Relaxed point defects in Ti2Ge3Ga (Pmma)

Each is one defect in a periodic cell, named by the atoms that it adds and removes. Nearby atoms may have rearranged, and its site needn't be the most stable one. Unless it was free, the lattice is the bulk crystal's, which may come from another functional.

One interstitial H atom (Ga4Ge12HTi8), relaxed in r2SCAN with the lattice free:
25
Lattice="0 -3.6661 -14.3912 3.6572 0 -14.3912 0 -0.0001 28.7824" pbc="T T T"
Ga 2.735 -1.844 -17.978
Ge 2.735 -1.844 -13.528
Ti 0.908 -3.661 -12.953
Ga 0.908 -1.844 -10.804
Ge 2.737 -0.011 -10.813
Ti 2.769 -1.844 -8.679
Ge 0.908 -3.604 -7.999
Ge 2.737 -0.011 -6.193
Ti 0.908 -1.844 -5.709
Ga 2.738 -1.844 -3.587
Ge 0.908 -0.011 -3.592
Ti 2.737 -0.011 -1.476
Ge 0.908 -1.844 -0.946
Ge 2.739 -1.844 0.863
Ga 0.908 -1.844 3.362
Ge 2.737 -0.011 3.578
H 0.908 -1.844 5.087
Ti 2.705 -1.844 5.712
Ge 2.737 -0.011 8.198
Ti 0.908 -1.844 8.678
Ge 0.908 -0.011 10.799
Ti 2.737 -0.011 12.916
Ge 0.908 -1.844 13.433
Ti 0.908 -0.027 15.83
Ge 0.908 -0.084 20.783
